Relaxed surfaces of SrBa3Se2Te2 (R-3m)

Miller indices refer to the conventional cell with roughly a = 4.8 Å, c = 46.7 Å. A slab's termination, or an adsorbate's site, needn't be the most stable one. Unless it was free, the lattice is the bulk crystal's, which may come from another functional.

A (01-18) slab (12 Ba, 8 Se, 4 Sr and 8 Te atoms), relaxed in r2SCAN+rVV10:
32
Lattice="4.7522 0 0 0 19.0242 0 0 0 26.0378" pbc="T T F"
Te 2.376 16.634 7.841
Te 2.376 11.933 7.893
Se 2.376 7.068 8.045
Ba 0 9.391 7.975
Sr 0 14.278 8.03
Ba 0 0.145 8.065
Se 2.376 2.437 8.108
Ba 0 4.747 8.118
Se 0 0.06 11.328
Ba 2.376 7.04 11.304
Sr 2.376 11.897 11.273
Te 0 14.243 11.29
Ba 2.376 16.767 11.333
Ba 2.376 2.391 11.371
Se 0 4.713 11.364
Te 0 9.563 11.386
Ba 0 0.015 14.667
Se 2.376 2.345 14.71
Ba 0 4.662 14.705
Te 2.376 7.186 14.748
Te 2.376 11.867 14.652
Ba 0 14.39 14.734
Se 2.376 16.717 14.674
Sr 0 9.533 14.765
Ba 2.376 16.682 17.92
Se 0 18.992 17.93
Ba 2.376 2.261 17.973
Sr 2.376 7.151 18.008
Se 0 14.361 17.993
Te 0 9.496 18.145
Ba 2.376 12.039 18.063
Te 0 4.795 18.197

A (0 1 -1 11) slab (24 Ba, 16 Se, 8 Sr and 16 Te atoms), relaxed in r2SCAN+rVV10:
64
Lattice="9.5043 0 0 2.3761 21.6608 0 0 0 27.6099" pbc="T T F"
Ba 9.501 17.265 7.946
Se 2.236 19.243 8.292
Se 7.266 19.245 8.303
Ba 4.751 21.299 8.551
Ba 9.505 21.533 8.668
Te 4.706 2.267 8.969
Te 9.551 2.263 8.998
Sr 2.378 4.496 9.518
Sr 7.127 4.476 9.503
Te 9.499 6.846 9.591
Te 4.759 6.832 9.709
Ba 2.373 9.259 10.218
Ba 7.133 9.263 10.22
Se 4.751 11.511 10.562
Se 9.507 11.539 10.578
Se 9.504 16.072 10.93
Ba 2.423 13.762 10.986
Ba 7.083 13.76 10.985
Se 4.755 16.001 11.318
Ba 2.449 18.415 11.402
Ba 7.058 18.418 11.409
Te 4.749 20.931 11.966
Te 9.509 20.895 12.021
Sr 4.755 1.582 12.296
Sr 9.502 1.584 12.309
Te 2.385 3.911 12.741
Te 7.12 3.91 12.726
Ba 9.504 6.379 13.079
Ba 4.753 6.367 13.163
Se 2.39 8.691 13.434
Se 7.114 8.692 13.437
Ba 4.751 10.989 13.809
Ba 9.505 10.987 13.8
Se 2.362 13.285 14.176
Se 7.142 13.284 14.173
Ba 9.504 15.609 14.447
Ba 4.752 15.597 14.531
Te 2.367 18.065 14.869
Te 7.137 18.066 14.884
Sr 4.754 20.392 15.301
Sr 9.502 20.394 15.314
Te 9.508 1.045 15.644
Te 4.747 1.081 15.589
Ba 2.303 3.561 16.208
Ba 7.199 3.558 16.2
Se 9.501 5.975 16.291
Ba 2.329 8.214 16.624
Ba 7.174 8.216 16.625
Se 4.753 5.904 16.68
Se 4.75 10.437 17.032
Se 9.505 10.465 17.048
Ba 2.379 12.717 17.392
Ba 7.124 12.713 17.39
Te 9.498 15.144 17.901
Te 4.758 15.13 18.019
Sr 2.374 17.48 18.092
Sr 7.13 17.5 18.106
Te 4.706 19.713 18.612
Te 9.55 19.709 18.641
Ba 4.752 0.443 18.942
Ba 9.505 0.677 19.059
Se 2.516 2.733 19.318
Se 6.991 2.731 19.307
Ba 4.755 4.711 19.664

A (01-15) slab (18 Ba, 12 Se, 6 Sr and 12 Te atoms), relaxed in r2SCAN+rVV10:
48
Lattice="9.5043 0 0 2.3761 16.9861 0 0 0 27.0951" pbc="T T F"
Ba 7.133 3.814 8.072
Se 4.896 1.861 8.515
Se 9.368 1.864 8.549
Ba 4.755 16.851 8.863
Ba 9.506 16.609 9.004
Te 2.423 14.185 9.165
Te 7.079 14.216 9.277
Sr 4.76 11.99 9.869
Sr 9.493 12.009 9.853
Te 2.37 9.72 10.191
Te 7.13 9.662 10.169
Ba 4.689 7.279 10.775
Ba 9.562 7.279 10.763
Se 7.13 5.006 11.019
Se 2.367 5.066 11.344
Ba 4.692 2.707 11.641
Ba 9.561 2.704 11.655
Se 2.384 0.396 12.115
Se 7.113 0.401 12.186
Ba 2.381 15.129 12.554
Ba 7.12 15.149 12.636
Te 4.761 12.621 13.073
Te 9.494 12.628 13.056
Sr 2.376 10.338 13.548
Sr 7.128 10.338 13.548
Te 4.762 8.049 14.039
Te 9.496 8.056 14.023
Ba 2.371 5.548 14.541
Ba 7.136 5.528 14.459
Se 4.767 3.29 14.909
Se 9.496 3.295 14.98
Ba 2.32 0.987 15.44
Ba 7.189 0.984 15.454
Se 2.385 15.611 15.751
Se 7.127 15.671 16.076
Ba 4.695 13.398 16.332
Ba 9.567 13.398 16.32
Te 2.382 10.957 16.904
Te 7.127 11.015 16.926
Sr 4.764 8.668 17.242
Sr 9.497 8.687 17.226
Te 7.178 6.461 17.818
Te 2.329 6.492 17.93
Ba 4.75 4.068 18.092
Ba 9.502 3.826 18.232
Se 2.512 1.827 18.546
Se 6.985 1.83 18.58
Ba 7.123 16.863 19.023

A (01-18) slab (9 Ba, 6 Se, 3 Sr and 6 Te atoms), relaxed in r2SCAN+rVV10:
24
Lattice="4.7522 0 0 0 19.0242 0 0 0 22.6762" pbc="T T F"
Te 2.376 16.626 7.823
Te 2.376 11.931 7.935
Ba 0 0.143 8.034
Ba 0 9.39 7.969
Se 2.376 2.441 8.07
Ba 0 4.758 8.12
Se 2.376 7.07 8.074
Sr 0 14.27 8.05
Se 0 0.06 11.302
Ba 2.376 2.39 11.338
Sr 2.376 11.902 11.338
Te 0 14.24 11.32
Ba 2.376 16.766 11.321
Se 0 4.719 11.375
Ba 2.376 7.038 11.355
Te 0 9.563 11.356
Ba 0 0.022 14.556
Se 2.376 2.338 14.606
Ba 0 4.637 14.642
Sr 0 9.533 14.626
Se 2.376 16.733 14.603
Te 2.376 11.872 14.741
Ba 0 14.413 14.708
Te 2.376 7.177 14.853

A (01-18) slab with O added as an adsorbate (18 Ba, 1 O, 12 Se, 6 Sr and 12 Te atoms), relaxed in r2SCAN+rVV10 with the first 32 atoms held:
49
Lattice="9.5043 0 0 0 19.0242 0 0 0 22.6762" pbc="T T F"
Te 2.376 16.626 6.573
Te 7.128 16.626 6.573
Ba 0 9.39 6.719
Ba 4.752 9.39 6.719
Te 2.376 11.931 6.685
Te 7.128 11.931 6.685
Ba 0 0.143 6.784
Ba 4.752 0.143 6.784
Se 2.376 2.441 6.82
Se 7.128 2.441 6.82
Se 2.376 7.07 6.824
Se 7.128 7.07 6.824
Sr 0 14.27 6.8
Sr 4.752 14.27 6.8
Ba 0 4.758 6.87
Ba 4.752 4.758 6.87
Se 0 0.06 10.052
Se 4.752 0.06 10.052
Ba 2.376 2.39 10.088
Ba 7.128 2.39 10.088
Se 0 4.719 10.125
Se 4.752 4.719 10.125
Ba 2.376 7.038 10.105
Ba 7.128 7.038 10.105
Te 0 9.563 10.106
Te 4.752 9.563 10.106
Sr 2.376 11.902 10.088
Sr 7.128 11.902 10.088
Te 0 14.24 10.07
Te 4.752 14.24 10.07
Ba 2.376 16.766 10.071
Ba 7.128 16.766 10.071
Ba 4.774 0.046 13.307
Ba 9.486 0.046 13.307
Se 2.378 16.906 13.306
Se 2.378 2.391 13.358
Se 7.13 2.41 13.352
Ba 0.028 4.629 13.386
Ba 4.727 4.63 13.387
Sr 4.921 9.466 13.376
Sr 9.34 9.467 13.376
Se 7.132 16.789 13.357
Te 2.38 11.566 13.516
Te 7.131 11.893 13.504
Ba 0.117 14.45 13.518
Ba 4.643 14.451 13.517
Te 7.131 7.102 13.632
Te 2.378 7.299 13.585
O 2.381 13.484 14.051

A (01-18) slab with O added as an adsorbate (18 Ba, 1 O, 12 Se, 6 Sr and 12 Te atoms), relaxed in r2SCAN+rVV10 with the first 32 atoms held:
49
Lattice="9.5043 0 0 0 19.0242 0 0 0 22.6762" pbc="T T F"
Te 2.376 16.626 6.573
Te 7.128 16.626 6.573
Ba 0 9.39 6.719
Ba 4.752 9.39 6.719
Te 2.376 11.931 6.685
Te 7.128 11.931 6.685
Ba 0 0.143 6.784
Ba 4.752 0.143 6.784
Se 2.376 2.441 6.82
Se 7.128 2.441 6.82
Se 2.376 7.07 6.824
Se 7.128 7.07 6.824
Sr 0 14.27 6.8
Sr 4.752 14.27 6.8
Ba 0 4.758 6.87
Ba 4.752 4.758 6.87
Se 0 0.06 10.052
Se 4.752 0.06 10.052
Ba 2.376 2.39 10.088
Ba 7.128 2.39 10.088
Se 0 4.719 10.125
Se 4.752 4.719 10.125
Ba 2.376 7.038 10.105
Ba 7.128 7.038 10.105
Te 0 9.563 10.106
Te 4.752 9.563 10.106
Sr 2.376 11.902 10.088
Sr 7.128 11.902 10.088
Te 0 14.24 10.07
Te 4.752 14.24 10.07
Ba 2.376 16.766 10.071
Ba 7.128 16.766 10.071
Ba 0.006 0.008 13.311
Ba 4.754 0.051 13.304
Se 2.378 2.339 13.358
Se 7.116 2.343 13.355
Ba 4.732 4.626 13.394
Ba 9.503 4.611 13.391
Sr 4.785 9.316 13.37
Sr 9.403 9.662 13.421
Te 6.801 11.876 13.442
Se 2.36 16.747 13.355
Se 7.168 16.779 13.358
Te 2.737 11.914 13.524
Ba 0.022 14.2 13.502
Ba 4.824 14.651 13.459
Te 7.143 7.112 13.62
Te 2.31 7.188 13.607
O 0.762 11.818 13.84

A (01-18) slab with O added as an adsorbate (18 Ba, 1 O, 12 Se, 6 Sr and 12 Te atoms), relaxed in r2SCAN+rVV10 with the first 32 atoms held:
49
Lattice="9.5043 0 0 0 19.0242 0 0 0 22.6762" pbc="T T F"
Te 2.376 16.626 6.573
Te 7.128 16.626 6.573
Ba 0 9.39 6.719
Ba 4.752 9.39 6.719
Te 2.376 11.931 6.685
Te 7.128 11.931 6.685
Ba 0 0.143 6.784
Ba 4.752 0.143 6.784
Se 2.376 2.441 6.82
Se 7.128 2.441 6.82
Se 2.376 7.07 6.824
Se 7.128 7.07 6.824
Sr 0 14.27 6.8
Sr 4.752 14.27 6.8
Ba 0 4.758 6.87
Ba 4.752 4.758 6.87
Se 0 0.06 10.052
Se 4.752 0.06 10.052
Ba 2.376 2.39 10.088
Ba 7.128 2.39 10.088
Se 0 4.719 10.125
Se 4.752 4.719 10.125
Ba 2.376 7.038 10.105
Ba 7.128 7.038 10.105
Te 0 9.563 10.106
Te 4.752 9.563 10.106
Sr 2.376 11.902 10.088
Sr 7.128 11.902 10.088
Te 0 14.24 10.07
Te 4.752 14.24 10.07
Ba 2.376 16.766 10.071
Ba 7.128 16.766 10.071
Ba 0.024 0.028 13.302
Ba 4.729 0.027 13.302
Se 2.378 2.278 13.354
Se 7.129 2.259 13.353
Ba 4.785 4.588 13.395
Ba 9.474 4.588 13.395
Sr 0.14 9.457 13.428
Sr 4.617 9.455 13.427
Se 2.376 16.643 13.352
Se 7.129 16.785 13.364
Te 7.128 11.837 13.51
Te 2.374 12.19 13.469
Ba 4.887 14.489 13.457
Ba 9.371 14.489 13.457
Te 2.377 6.941 13.576
Te 7.132 7.14 13.602
O 2.38 10.233 13.835

A (01-18) slab with O added as an adsorbate (18 Ba, 1 O, 12 Se, 6 Sr and 12 Te atoms), relaxed in r2SCAN+rVV10 with the first 32 atoms held:
49
Lattice="9.5043 0 0 0 19.0242 0 0 0 22.6762" pbc="T T F"
Te 2.376 16.626 6.573
Te 7.128 16.626 6.573
Ba 0 9.39 6.719
Ba 4.752 9.39 6.719
Te 2.376 11.931 6.685
Te 7.128 11.931 6.685
Ba 0 0.143 6.784
Ba 4.752 0.143 6.784
Se 2.376 2.441 6.82
Se 7.128 2.441 6.82
Se 2.376 7.07 6.824
Se 7.128 7.07 6.824
Sr 0 14.27 6.8
Sr 4.752 14.27 6.8
Ba 0 4.758 6.87
Ba 4.752 4.758 6.87
Se 0 0.06 10.052
Se 4.752 0.06 10.052
Ba 2.376 2.39 10.088
Ba 7.128 2.39 10.088
Se 0 4.719 10.125
Se 4.752 4.719 10.125
Ba 2.376 7.038 10.105
Ba 7.128 7.038 10.105
Te 0 9.563 10.106
Te 4.752 9.563 10.106
Sr 2.376 11.902 10.088
Sr 7.128 11.902 10.088
Te 0 14.24 10.07
Te 4.752 14.24 10.07
Ba 2.376 16.766 10.071
Ba 7.128 16.766 10.071
Ba 4.829 0.156 13.318
Se 6.935 16.732 13.297
Se 2.379 2.347 13.359
Se 7.137 2.386 13.371
Ba 0.012 4.64 13.394
Ba 4.751 4.662 13.394
Sr 0.017 9.519 13.379
Sr 4.751 9.525 13.379
Se 2.591 16.725 13.424
Ba 9.494 18.993 13.362
Te 7.162 11.827 13.507
Te 2.366 11.872 13.492
Ba 4.839 14.268 13.473
Ba 9.497 14.492 13.513
Te 2.383 7.18 13.608
Te 7.135 7.179 13.603
O 0.897 16.771 14.114

A (01-18) slab with O added as an adsorbate (18 Ba, 1 O, 12 Se, 6 Sr and 12 Te atoms), relaxed in r2SCAN+rVV10 with the first 32 atoms held:
49
Lattice="9.5043 0 0 0 19.0242 0 0 0 22.6762" pbc="T T F"
Te 2.376 16.626 6.573
Te 7.128 16.626 6.573
Ba 0 9.39 6.719
Ba 4.752 9.39 6.719
Te 2.376 11.931 6.685
Te 7.128 11.931 6.685
Ba 0 0.143 6.784
Ba 4.752 0.143 6.784
Se 2.376 2.441 6.82
Se 7.128 2.441 6.82
Se 2.376 7.07 6.824
Se 7.128 7.07 6.824
Sr 0 14.27 6.8
Sr 4.752 14.27 6.8
Ba 0 4.758 6.87
Ba 4.752 4.758 6.87
Se 0 0.06 10.052
Se 4.752 0.06 10.052
Ba 2.376 2.39 10.088
Ba 7.128 2.39 10.088
Se 0 4.719 10.125
Se 4.752 4.719 10.125
Ba 2.376 7.038 10.105
Ba 7.128 7.038 10.105
Te 0 9.563 10.106
Te 4.752 9.563 10.106
Sr 2.376 11.902 10.088
Sr 7.128 11.902 10.088
Te 0 14.24 10.07
Te 4.752 14.24 10.07
Ba 2.376 16.766 10.071
Ba 7.128 16.766 10.071
O 1.212 7.167 12.579
Ba 0.056 0.041 13.308
Ba 4.805 0.004 13.302
Se 7.231 2.326 13.344
Se 2.436 2.361 13.342
Ba 0.138 4.843 13.325
Sr 0.122 9.299 13.298
Ba 4.899 4.489 13.366
Sr 4.905 9.666 13.35
Se 2.437 16.726 13.355
Se 7.177 16.725 13.352
Te 2.417 11.821 13.473
Te 7.251 11.873 13.476
Ba 0.065 14.409 13.455
Ba 4.81 14.392 13.452
Te 7.056 7.168 13.683
Te 2.654 7.161 13.996

A (01-18) slab with O added as an adsorbate (18 Ba, 1 O, 12 Se, 6 Sr and 12 Te atoms), relaxed in r2SCAN+rVV10 with the first 32 atoms held:
49
Lattice="9.5043 0 0 0 19.0242 0 0 0 22.6762" pbc="T T F"
Te 2.376 16.626 6.573
Te 7.128 16.626 6.573
Ba 0 9.39 6.719
Ba 4.752 9.39 6.719
Te 2.376 11.931 6.685
Te 7.128 11.931 6.685
Ba 0 0.143 6.784
Ba 4.752 0.143 6.784
Se 2.376 2.441 6.82
Se 7.128 2.441 6.82
Se 2.376 7.07 6.824
Se 7.128 7.07 6.824
Sr 0 14.27 6.8
Sr 4.752 14.27 6.8
Ba 0 4.758 6.87
Ba 4.752 4.758 6.87
Se 0 0.06 10.052
Se 4.752 0.06 10.052
Ba 2.376 2.39 10.088
Ba 7.128 2.39 10.088
Se 0 4.719 10.125
Se 4.752 4.719 10.125
Ba 2.376 7.038 10.105
Ba 7.128 7.038 10.105
Te 0 9.563 10.106
Te 4.752 9.563 10.106
Sr 2.376 11.902 10.088
Sr 7.128 11.902 10.088
Te 0 14.24 10.07
Te 4.752 14.24 10.07
Ba 2.376 16.766 10.071
Ba 7.128 16.766 10.071
O 2.376 6 12.58
Ba 4.776 0.1 13.31
Ba 9.482 0.101 13.31
Se 7.13 2.417 13.33
Ba 0.151 4.749 13.325
Ba 4.606 4.747 13.326
Sr 4.858 9.677 13.345
Sr 9.398 9.676 13.346
Se 2.378 2.314 13.374
Se 2.378 16.78 13.35
Se 7.129 16.765 13.354
Te 2.376 11.891 13.523
Te 7.128 12.002 13.499
Ba 0.02 14.505 13.456
Ba 4.733 14.504 13.456
Te 7.128 7.262 13.575
Te 2.378 7.411 14.02

A (01-18) slab with S added as an adsorbate (18 Ba, 1 S, 12 Se, 6 Sr and 12 Te atoms), relaxed in r2SCAN+rVV10 with the first 32 atoms held:
49
Lattice="9.5043 0 0 0 19.0242 0 0 0 22.6762" pbc="T T F"
Te 2.376 16.626 6.573
Te 7.128 16.626 6.573
Ba 0 9.39 6.719
Ba 4.752 9.39 6.719
Te 2.376 11.931 6.685
Te 7.128 11.931 6.685
Ba 0 0.143 6.784
Ba 4.752 0.143 6.784
Se 2.376 2.441 6.82
Se 7.128 2.441 6.82
Se 2.376 7.07 6.824
Se 7.128 7.07 6.824
Sr 0 14.27 6.8
Sr 4.752 14.27 6.8
Ba 0 4.758 6.87
Ba 4.752 4.758 6.87
Se 0 0.06 10.052
Se 4.752 0.06 10.052
Ba 2.376 2.39 10.088
Ba 7.128 2.39 10.088
Se 0 4.719 10.125
Se 4.752 4.719 10.125
Ba 2.376 7.038 10.105
Ba 7.128 7.038 10.105
Te 0 9.563 10.106
Te 4.752 9.563 10.106
Sr 2.376 11.902 10.088
Sr 7.128 11.902 10.088
Te 0 14.24 10.07
Te 4.752 14.24 10.07
Ba 2.376 16.766 10.071
Ba 7.128 16.766 10.071
Ba 4.757 0.007 13.306
Ba 9.496 0.009 13.307
Se 7.126 2.348 13.35
Se 2.373 16.82 13.279
Se 2.375 2.335 13.357
Ba 0.018 4.584 13.391
Ba 4.73 4.585 13.391
Sr 4.868 9.419 13.403
Sr 9.381 9.412 13.403
Te 2.371 11.64 13.439
Se 7.127 16.742 13.367
Te 7.13 11.829 13.484
Ba 0.032 14.445 13.538
Ba 4.703 14.435 13.542
Te 7.125 7.078 13.62
Te 2.373 7.182 13.586
S 2.367 13.268 15.222

A (01-18) slab with S added as an adsorbate (18 Ba, 1 S, 12 Se, 6 Sr and 12 Te atoms), relaxed in r2SCAN+rVV10 with the first 32 atoms held:
49
Lattice="9.5043 0 0 0 19.0242 0 0 0 22.6762" pbc="T T F"
Te 2.376 16.626 6.573
Te 7.128 16.626 6.573
Ba 0 9.39 6.719
Ba 4.752 9.39 6.719
Te 2.376 11.931 6.685
Te 7.128 11.931 6.685
Ba 0 0.143 6.784
Ba 4.752 0.143 6.784
Se 2.376 2.441 6.82
Se 7.128 2.441 6.82
Se 2.376 7.07 6.824
Se 7.128 7.07 6.824
Sr 0 14.27 6.8
Sr 4.752 14.27 6.8
Ba 0 4.758 6.87
Ba 4.752 4.758 6.87
Se 0 0.06 10.052
Se 4.752 0.06 10.052
Ba 2.376 2.39 10.088
Ba 7.128 2.39 10.088
Se 0 4.719 10.125
Se 4.752 4.719 10.125
Ba 2.376 7.038 10.105
Ba 7.128 7.038 10.105
Te 0 9.563 10.106
Te 4.752 9.563 10.106
Sr 2.376 11.902 10.088
Sr 7.128 11.902 10.088
Te 0 14.24 10.07
Te 4.752 14.24 10.07
Ba 2.376 16.766 10.071
Ba 7.128 16.766 10.071
Se 2.457 16.705 13.176
Ba 4.813 0.098 13.343
Se 7.042 16.728 13.317
Se 2.39 2.326 13.355
Se 7.141 2.347 13.369
Ba 0.015 4.628 13.394
Ba 4.757 4.646 13.394
Sr 0.022 9.523 13.378
Sr 4.756 9.522 13.378
Ba 9.49 19.008 13.412
Te 7.158 11.845 13.496
Te 2.382 11.878 13.484
Ba 4.829 14.312 13.495
Te 2.386 7.17 13.6
Te 7.141 7.171 13.596
Ba 9.489 14.45 13.559
S 1.455 16.791 15.166

A (01-18) slab with S added as an adsorbate (18 Ba, 1 S, 12 Se, 6 Sr and 12 Te atoms), relaxed in r2SCAN+rVV10 with the first 32 atoms held:
49
Lattice="9.5043 0 0 0 19.0242 0 0 0 22.6762" pbc="T T F"
Te 2.376 16.626 6.573
Te 7.128 16.626 6.573
Ba 0 9.39 6.719
Ba 4.752 9.39 6.719
Te 2.376 11.931 6.685
Te 7.128 11.931 6.685
Ba 0 0.143 6.784
Ba 4.752 0.143 6.784
Se 2.376 2.441 6.82
Se 7.128 2.441 6.82
Se 2.376 7.07 6.824
Se 7.128 7.07 6.824
Sr 0 14.27 6.8
Sr 4.752 14.27 6.8
Ba 0 4.758 6.87
Ba 4.752 4.758 6.87
Se 0 0.06 10.052
Se 4.752 0.06 10.052
Ba 2.376 2.39 10.088
Ba 7.128 2.39 10.088
Se 0 4.719 10.125
Se 4.752 4.719 10.125
Ba 2.376 7.038 10.105
Ba 7.128 7.038 10.105
Te 0 9.563 10.106
Te 4.752 9.563 10.106
Sr 2.376 11.902 10.088
Sr 7.128 11.902 10.088
Te 0 14.24 10.07
Te 4.752 14.24 10.07
Ba 2.376 16.766 10.071
Ba 7.128 16.766 10.071
Ba 0.036 0.019 13.31
Ba 4.776 0.045 13.307
Se 2.409 2.337 13.356
Se 7.153 2.34 13.353
Ba 0.038 4.62 13.394
Ba 4.77 4.629 13.396
Sr 4.868 9.373 13.386
Te 2.661 11.876 13.422
Te 6.99 11.879 13.378
Se 2.405 16.734 13.355
Se 7.19 16.766 13.363
Sr 9.483 9.6 13.474
Ba 0.024 14.324 13.536
Ba 4.862 14.574 13.485
Te 7.193 7.125 13.62
Te 2.392 7.187 13.601
S 0.976 11.816 15.152

A (01-18) slab with S added as an adsorbate (18 Ba, 1 S, 12 Se, 6 Sr and 12 Te atoms), relaxed in r2SCAN+rVV10 with the first 32 atoms held:
49
Lattice="9.5043 0 0 0 19.0242 0 0 0 22.6762" pbc="T T F"
Te 2.376 16.626 6.573
Te 7.128 16.626 6.573
Ba 0 9.39 6.719
Ba 4.752 9.39 6.719
Te 2.376 11.931 6.685
Te 7.128 11.931 6.685
Ba 0 0.143 6.784
Ba 4.752 0.143 6.784
Se 2.376 2.441 6.82
Se 7.128 2.441 6.82
Se 2.376 7.07 6.824
Se 7.128 7.07 6.824
Sr 0 14.27 6.8
Sr 4.752 14.27 6.8
Ba 0 4.758 6.87
Ba 4.752 4.758 6.87
Se 0 0.06 10.052
Se 4.752 0.06 10.052
Ba 2.376 2.39 10.088
Ba 7.128 2.39 10.088
Se 0 4.719 10.125
Se 4.752 4.719 10.125
Ba 2.376 7.038 10.105
Ba 7.128 7.038 10.105
Te 0 9.563 10.106
Te 4.752 9.563 10.106
Sr 2.376 11.902 10.088
Sr 7.128 11.902 10.088
Te 0 14.24 10.07
Te 4.752 14.24 10.07
Ba 2.376 16.766 10.071
Ba 7.128 16.766 10.071
Ba 0.021 0.072 13.303
Ba 4.729 0.071 13.303
Se 2.375 2.331 13.359
Se 7.127 2.318 13.354
Ba 4.766 4.629 13.39
Ba 9.489 4.629 13.39
Te 2.372 12.155 13.356
Se 2.374 16.733 13.355
Se 7.126 16.823 13.361
Te 2.375 7.038 13.51
Sr 0.057 9.492 13.483
Sr 4.689 9.495 13.484
Te 7.125 11.9 13.497
Ba 4.859 14.538 13.484
Ba 9.39 14.54 13.484
Te 7.128 7.174 13.615
S 2.368 10.492 15.101

A (01-18) slab with S added as an adsorbate (18 Ba, 1 S, 12 Se, 6 Sr and 12 Te atoms), relaxed in r2SCAN+rVV10 with the first 32 atoms held:
49
Lattice="9.5043 0 0 0 19.0242 0 0 0 22.6762" pbc="T T F"
Te 2.376 16.626 6.573
Te 7.128 16.626 6.573
Ba 0 9.39 6.719
Ba 4.752 9.39 6.719
Te 2.376 11.931 6.685
Te 7.128 11.931 6.685
Ba 0 0.143 6.784
Ba 4.752 0.143 6.784
Se 2.376 2.441 6.82
Se 7.128 2.441 6.82
Se 2.376 7.07 6.824
Se 7.128 7.07 6.824
Sr 0 14.27 6.8
Sr 4.752 14.27 6.8
Ba 0 4.758 6.87
Ba 4.752 4.758 6.87
Se 0 0.06 10.052
Se 4.752 0.06 10.052
Ba 2.376 2.39 10.088
Ba 7.128 2.39 10.088
Se 0 4.719 10.125
Se 4.752 4.719 10.125
Ba 2.376 7.038 10.105
Ba 7.128 7.038 10.105
Te 0 9.563 10.106
Te 4.752 9.563 10.106
Sr 2.376 11.902 10.088
Sr 7.128 11.902 10.088
Te 0 14.24 10.07
Te 4.752 14.24 10.07
Ba 2.376 16.766 10.071
Ba 7.128 16.766 10.071
Ba 0.021 0.029 13.309
Ba 4.765 0.004 13.307
Se 2.376 2.339 13.359
Se 7.178 2.311 13.369
Ba 4.832 4.477 13.401
Sr 4.838 9.709 13.374
Se 2.398 16.74 13.352
Se 7.136 16.736 13.35
Ba -0.001 4.733 13.486
Te 6.922 7.176 13.486
Sr 9.457 9.466 13.475
Te 2.363 11.868 13.49
Te 7.18 11.929 13.502
Ba 0.03 14.439 13.46
Ba 4.756 14.424 13.459
Te 2.646 7.189 13.601
S 0.825 7.216 15.188
